Relaxed crystal structures

Pb6S5 (C2/m), relaxed in r2SCAN+rVV10:
{"group": "C2/m", "cell": {"a": 7.143, "b": 12.381, "c": 7.199, "beta": 109.29}, "sites": [["Pb", "4i", 0.2589, 0, 0.7473], ["Pb", "8j", 0.2392, 0.3402, 0.7407], ["S", "2a", 0, 0, 0], ["S", "4g", 0, 0.326, 0], ["S", "4h", 0, 0.1661, 0.5]]}

PbS4 (P41212), relaxed in r2SCAN+rVV10:
{"group": "P4_12_12", "cell": {"a": 6.397, "c": 12.533}, "sites": [["Pb", "4a", 0.1649, 0.1649, 0], ["S", "8b", 0.1785, 0.6009, 0.0308], ["S", "8b", 0.4668, 0.6662, -0.0377]]}

PbS (C2/m), relaxed in r2SCAN+rVV10:
{"group": "C2/m", "cell": {"a": 29.278, "b": 5.935, "c": 15.13, "beta": 103.1}, "sites": [["Pb", "2a", 0, 0, 0], ["S", "2b", 0, 0.5, 0], ["Pb", "4i", 0.6035, 0, 0.01], ["S", "4i", 0.1006, 0, 0.0055], ["Pb", "4i", 0.2025, 0, 0.0049], ["S", "4i", 0.7011, 0, 0.0072], ["Pb", "4i", 0.8754, 0, 0.7931], ["S", "4i", 0.3816, 0, 0.7945], ["Pb", "4i", 0.4758, 0, 0.8003], ["S", "4i", 0.9682, 0, 0.7984], ["Pb", "4i", 0.0827, 0, 0.8072], ["S", "4i", 0.59, 0, 0.8039], ["Pb", "4i", 0.6835, 0, 0.8142], ["S", "4i", 0.1775, 0, 0.8209], ["Pb", "4i", 0.3562, 0, 0.5901], ["S", "4i", 0.8605, 0, 0.5887], ["Pb", "4i", 0.9553, 0, 0.5978], ["S", "4i", 0.4498, 0, 0.5984], ["Pb", "4i", 0.5648, 0, 0.6042], ["S", "4i", 0.0699, 0, 0.6042], ["Pb", "4i", 0.1624, 0, 0.6055], ["S", "4i", 0.6581, 0, 0.6059]]}

PbS (C2/m), relaxed in r2SCAN+rVV10:
{"group": "C2/m", "cell": {"a": 29.071, "b": 5.93, "c": 12.971, "beta": 98.89}, "sites": [["Pb", "4i", 0.1215, 0, 0.7874], ["S", "4i", 0.6195, 0, 0.7879], ["Pb", "4i", 0.5732, 0, 0.9647], ["S", "4i", 0.081, 0, 0.9668], ["Pb", "4i", 0.0268, 0, 0.1604], ["S", "4i", 0.5318, 0, 0.1668], ["Pb", "4i", 0.4771, 0, 0.3458], ["S", "4i", 0.9859, 0, 0.3483], ["Pb", "4i", 0.7054, 0, 0.9184], ["S", "4i", 0.2057, 0, 0.9123], ["Pb", "4i", 0.165, 0, 0.0977], ["S", "4i", 0.6603, 0, 0.0874], ["Pb", "4i", 0.6147, 0, 0.2923], ["S", "4i", 0.1115, 0, 0.2828], ["Pb", "4i", 0.0707, 0, 0.4707], ["S", "4i", 0.5672, 0, 0.4683]]}
